Relaxed structures: Fd-3m C(100) on P63mc GaN(11-20)

9 cells of C(100) on 2 of GaN(11-20), with [01-1] along [1-101]; the film is strained by +3.3% and −2.9% in the plane and +0.3% along its normal. The learned potential PET-MAD placed the film on the substrate, for up to three pairs of terminations. DFT then relaxed up to 6 Å on each side of the interface, with the rest of the substrate held and the rest of the film rigid, and the same atoms of each slab alone.

The interface (C144Ga48H18N48), relaxed in r2SCAN+rVV10:
258
Lattice="5.1828 5.512 0 -5.1828 5.512 0 0 0 48" pbc="T T F"
N 0.658 4.575 7.37
N -1.933 6.446 7.369
N 3.25 6.446 7.369
N 0.658 10.087 7.37
Ga -0.126 0.725 7.597
Ga -2.718 4.783 7.595
Ga 2.465 4.783 7.595
Ga -0.126 6.237 7.597
Ga -0.001 3.653 8.917
Ga -2.591 7.369 8.918
Ga 2.592 7.369 8.918
Ga -0.002 9.165 8.917
N 0.642 1.835 8.956
N -1.95 3.675 8.956
N 3.233 3.675 8.956
N 0.642 7.347 8.956
N 0.632 4.583 10.545
N -1.96 6.439 10.545
N 3.223 6.439 10.545
N 0.632 10.095 10.545
Ga -0.005 0.911 10.573
Ga -2.597 4.6 10.573
Ga 2.586 4.6 10.573
Ga -0.005 6.424 10.573
N 0.639 1.837 12.14
N -1.953 3.675 12.14
Ga 0 3.675 12.14
N 3.23 3.675 12.14
Ga -2.592 7.349 12.14
N 0.639 7.349 12.14
Ga 2.591 7.349 12.14
Ga 0 9.187 12.14
Ga 0 0.919 13.731
Ga -2.592 4.593 13.731
N 0.639 4.593 13.731
Ga 2.591 4.593 13.731
N -1.953 6.431 13.731
Ga 0 6.431 13.731
N 3.23 6.431 13.731
N 0.639 10.105 13.731
N 0.639 1.837 15.322
N -1.953 3.675 15.322
Ga 0 3.675 15.322
N 3.23 3.675 15.322
Ga -2.592 7.349 15.322
N 0.639 7.349 15.322
Ga 2.591 7.349 15.322
Ga 0 9.187 15.322
Ga 0 0.919 16.914
Ga -2.592 4.593 16.914
N 0.639 4.593 16.914
Ga 2.591 4.593 16.914
N -1.953 6.431 16.914
Ga 0 6.431 16.914
N 3.23 6.431 16.914
N 0.639 10.105 16.914
N 0.639 1.837 18.505
N -1.953 3.675 18.505
Ga 0 3.675 18.505
N 3.23 3.675 18.505
Ga -2.592 7.349 18.505
N 0.639 7.349 18.505
Ga 2.591 7.349 18.505
Ga 0 9.187 18.505
N -1.941 6.42 20.026
Ga -0.003 0.905 20.112
Ga -2.586 4.583 20.105
N 0.638 4.585 20.094
Ga 2.594 4.601 20.106
Ga 0.007 6.425 20.081
N 3.234 6.427 20.095
N 0.646 10.096 20.099
Ga -2.636 7.39 21.544
N 0.615 1.814 21.732
N -1.943 3.641 21.712
Ga 0.004 3.638 21.675
N 3.233 3.698 21.717
Ga 2.634 7.325 21.709
N 0.685 7.356 21.676
Ga -0.005 9.178 21.692
N -1.902 6.314 22.883
Ga -0.015 6.327 23.115
Ga -2.654 4.6 23.238
N 0.723 4.577 23.195
N 0.615 10.075 23.257
Ga 2.656 4.604 23.386
N 3.235 6.519 23.375
Ga 0.073 0.944 23.469
Ga -2.242 7.197 24.481
N -1.91 8.983 24.892
Ga 0.207 4.06 24.954
N -3.929 6.733 24.993
N -0.296 6.762 25.022
Ga 2.542 7.42 25.028
N -1.774 4.442 25.058
Ga 0.031 9.599 25.056
C 1.302 8.573 26.198
C 2.752 3.545 26.33
C -2.078 4.79 26.27
C -0.336 6.724 26.301
C 0.988 1.602 26.364
C -0.1 2.738 26.45
C 1.548 4.592 26.423
C 4.494 5.295 26.428
C 3.349 6.404 26.436
C -3.036 3.981 27.096
C -1.243 5.794 27.11
C 0.486 7.675 27.126
C 0.399 0.426 27.242
C -1.216 2.075 27.249
C 3.855 4.129 27.24
C 2.222 5.749 27.239
C -3.03 7.764 27.155
C 0.527 3.89 27.308
C -2.126 3.05 28.049
C -3.874 4.946 28.031
C -2.133 6.768 28.009
C -0.426 8.617 28.038
C -0.383 4.869 28.082
C 1.337 6.726 28.059
C -0.392 1.25 28.229
C 1.357 3.061 28.217
C 3.039 4.917 28.223
C -2.99 5.838 28.943
C -1.266 7.672 28.945
C 0.456 9.518 28.948
C -1.272 3.981 28.966
C 0.463 5.823 28.969
C 2.186 7.664 28.963
C 0.48 2.15 29.065
C 2.2 3.988 29.067
C 3.915 5.838 29.063
C -0.4 3.077 29.9
C -2.128 4.912 29.86
C 1.321 4.911 29.903
C -3.844 6.741 29.898
C -0.401 6.748 29.861
C 3.049 6.756 29.901
C -2.119 8.579 29.899
C 1.322 8.59 29.86
C -0.397 10.422 29.896
C -1.263 2.155 30.777
C -2.991 3.992 30.777
C 0.464 3.992 30.777
C -4.719 5.83 30.777
C -1.263 5.83 30.777
C 2.192 5.83 30.777
C -2.991 7.667 30.777
C 0.464 7.667 30.777
C -1.263 9.504 30.777
C -0.4 1.236 31.669
C -2.127 3.074 31.669
C 1.328 3.074 31.669
C -3.855 4.911 31.669
C -0.4 4.911 31.669
C 3.055 4.911 31.669
C -2.127 6.748 31.669
C 1.328 6.748 31.669
C -0.4 8.586 31.669
C 0.464 2.155 32.562
C -1.263 3.992 32.562
C 2.192 3.992 32.562
C -2.991 5.83 32.562
C 0.464 5.83 32.562
C 3.919 5.83 32.562
C -1.263 7.667 32.562
C 2.192 7.667 32.562
C 0.464 9.504 32.562
C -0.4 3.074 33.454
C -2.127 4.911 33.454
C 1.328 4.911 33.454
C -3.855 6.748 33.454
C -0.4 6.748 33.454
C 3.055 6.748 33.454
C -2.127 8.586 33.454
C 1.328 8.586 33.454
C -0.4 10.423 33.454
C -1.263 2.155 34.346
C -2.991 3.992 34.346
C 0.464 3.992 34.346
C -4.719 5.83 34.346
C -1.263 5.83 34.346
C 2.192 5.83 34.346
C -2.991 7.667 34.346
C 0.464 7.667 34.346
C -1.263 9.504 34.346
C -0.4 1.236 35.238
C -2.127 3.074 35.238
C 1.328 3.074 35.238
C -3.855 4.911 35.238
C -0.4 4.911 35.238
C 3.055 4.911 35.238
C -2.127 6.748 35.238
C 1.328 6.748 35.238
C -0.4 8.586 35.238
C 0.464 2.155 36.126
C -1.264 3.993 36.126
C 2.191 3.992 36.126
C -2.991 5.83 36.126
C 0.464 5.83 36.126
C 3.919 5.83 36.126
C -1.264 7.667 36.126
C 2.191 7.667 36.126
C 0.464 9.505 36.126
C -0.4 3.073 37.017
C -2.127 4.911 37.017
C 1.328 4.911 37.017
C -3.855 6.748 37.017
C -0.4 6.748 37.017
C 3.056 6.748 37.017
C -2.127 8.586 37.017
C 1.328 8.586 37.017
C -0.4 10.423 37.017
C -1.264 2.156 37.901
C -2.992 3.994 37.901
C 0.463 3.994 37.901
C -4.72 5.831 37.901
C -1.264 5.831 37.901
C 2.191 5.831 37.901
C -2.992 7.668 37.901
C 0.463 7.668 37.901
C -1.265 9.506 37.901
C -0.4 1.244 38.801
C -2.127 3.081 38.801
C 1.328 3.081 38.801
C -3.855 4.919 38.801
C -0.4 4.919 38.801
C 3.056 4.919 38.801
C -2.127 6.756 38.801
C 1.328 6.756 38.801
C -0.4 8.594 38.801
C 0.565 2.058 39.64
C -1.162 3.895 39.64
C 2.293 3.895 39.64
C -2.89 5.733 39.64
C 0.565 5.733 39.64
C 4.02 5.733 39.64
C -1.162 7.57 39.64
C 2.293 7.57 39.64
C 0.565 9.407 39.64
H 1.352 1.447 39.926
H -0.376 3.284 39.926
H 3.079 3.284 39.926
H -2.103 5.121 39.926
H 1.352 5.121 39.926
H 4.807 5.121 39.926
H -0.376 6.959 39.926
H 3.079 6.959 39.926
H 1.352 8.796 39.926
H 0.202 2.295 40.639
H -1.525 4.132 40.639
H 1.93 4.132 40.639
H -3.253 5.97 40.639
H 0.202 5.97 40.639
H 3.657 5.969 40.639
H -1.525 7.807 40.639
H 1.93 7.807 40.639
H 0.202 9.644 40.639

The strained slab of Fd-3m C(100) alone (C144H18), relaxed in r2SCAN+rVV10:
162
Lattice="5.1828 5.512 0 -5.1828 5.512 0 0 0 28" pbc="T T F"
C -2.342 5.047 6.837
C -0.614 6.883 6.839
C 1.113 8.721 6.838
C 0.937 1.685 7.037
C -0.052 2.646 7.021
C 2.664 3.521 7.036
C 1.676 4.483 7.02
C 4.392 5.359 7.037
C 3.403 6.32 7.022
C -2.984 3.93 7.598
C -1.257 5.766 7.599
C 0.471 7.605 7.598
C 0.401 0.43 7.713
C -1.233 2.054 7.721
C 2.13 2.266 7.713
C 0.495 3.891 7.721
C 3.857 4.103 7.712
C 2.221 5.729 7.722
C -2.134 3.029 8.541
C -0.404 4.866 8.542
C -3.883 4.971 8.531
C 1.323 6.704 8.542
C -2.154 6.808 8.534
C -0.427 8.646 8.532
C -0.419 1.242 8.762
C 1.309 3.079 8.762
C 3.038 4.917 8.761
C -2.994 5.844 9.447
C -1.265 7.682 9.448
C 0.461 9.52 9.447
C -1.272 3.967 9.458
C 0.457 5.803 9.458
C 2.182 7.643 9.459
C 0.452 2.155 9.593
C 2.181 3.993 9.592
C 3.906 5.831 9.594
C -0.418 3.079 10.416
C -2.133 4.907 10.36
C 1.311 4.915 10.416
C -3.855 6.744 10.412
C -0.404 6.743 10.36
C 3.037 6.754 10.416
C -2.128 8.582 10.412
C 1.321 8.582 10.36
C -0.401 10.42 10.412
C -1.271 2.153 11.287
C -2.999 3.99 11.287
C 0.456 3.99 11.287
C -4.726 5.828 11.287
C -1.271 5.828 11.287
C 2.184 5.828 11.287
C -2.999 7.665 11.287
C 0.456 7.665 11.287
C -1.271 9.502 11.287
C -0.407 1.234 12.179
C -2.135 3.072 12.179
C 1.32 3.072 12.179
C -3.863 4.909 12.179
C -0.407 4.909 12.179
C 3.048 4.909 12.179
C -2.135 6.747 12.179
C 1.32 6.747 12.179
C -0.407 8.584 12.179
C 0.456 2.153 13.071
C -1.271 3.99 13.071
C 2.184 3.99 13.071
C -2.999 5.828 13.071
C 0.456 5.828 13.071
C 3.911 5.828 13.071
C -1.271 7.665 13.071
C 2.184 7.665 13.071
C 0.456 9.502 13.071
C -0.407 3.072 13.964
C -2.135 4.909 13.964
C 1.32 4.909 13.964
C -3.863 6.747 13.964
C -0.407 6.747 13.964
C 3.048 6.747 13.964
C -2.135 8.584 13.964
C 1.32 8.584 13.964
C -0.407 10.421 13.964
C -1.271 2.153 14.856
C -2.999 3.99 14.856
C 0.456 3.99 14.856
C -4.726 5.828 14.856
C -1.271 5.828 14.856
C 2.184 5.828 14.856
C -2.999 7.665 14.856
C 0.456 7.665 14.856
C -1.271 9.502 14.856
C -0.407 1.234 15.748
C -2.135 3.072 15.748
C 1.32 3.072 15.748
C -3.863 4.909 15.748
C -0.407 4.909 15.748
C 3.048 4.909 15.748
C -2.135 6.747 15.748
C 1.32 6.747 15.748
C -0.407 8.584 15.748
C 0.456 2.153 16.636
C -1.272 3.991 16.636
C 2.183 3.991 16.636
C -2.999 5.828 16.636
C 0.456 5.828 16.636
C 3.911 5.828 16.636
C -1.272 7.665 16.636
C 2.183 7.665 16.636
C 0.456 9.503 16.636
C -0.407 3.072 17.526
C -2.135 4.909 17.526
C 1.32 4.909 17.526
C -3.863 6.746 17.526
C -0.407 6.746 17.526
C 3.048 6.746 17.526
C -2.135 8.584 17.526
C 1.32 8.584 17.526
C -0.407 10.421 17.526
C -1.272 2.155 18.411
C -3 3.992 18.411
C 0.455 3.992 18.411
C -4.728 5.829 18.411
C -1.272 5.829 18.411
C 2.183 5.829 18.411
C -3 7.667 18.411
C 0.455 7.667 18.411
C -1.272 9.504 18.411
C -0.407 1.242 19.311
C -2.135 3.079 19.311
C 1.32 3.079 19.311
C -3.862 4.917 19.311
C -0.407 4.917 19.311
C 3.048 4.917 19.311
C -2.135 6.754 19.311
C 1.32 6.754 19.311
C -0.407 8.592 19.311
C 0.557 2.056 20.15
C -1.17 3.893 20.15
C 2.285 3.893 20.15
C -2.898 5.731 20.15
C 0.557 5.731 20.15
C 4.013 5.731 20.15
C -1.17 7.568 20.15
C 2.285 7.568 20.15
C 0.557 9.405 20.15
H 1.344 1.445 20.436
H -0.384 3.282 20.436
H 3.072 3.282 20.436
H -2.111 5.12 20.436
H 1.344 5.12 20.436
H 4.799 5.12 20.436
H -0.383 6.957 20.436
H 3.072 6.957 20.436
H 1.344 8.794 20.436
H 0.194 2.293 21.149
H -1.533 4.13 21.149
H 1.922 4.13 21.149
H -3.261 5.968 21.149
H 0.194 5.968 21.149
H 3.65 5.968 21.149
H -1.533 7.805 21.149
H 1.922 7.805 21.149
H 0.194 9.642 21.149
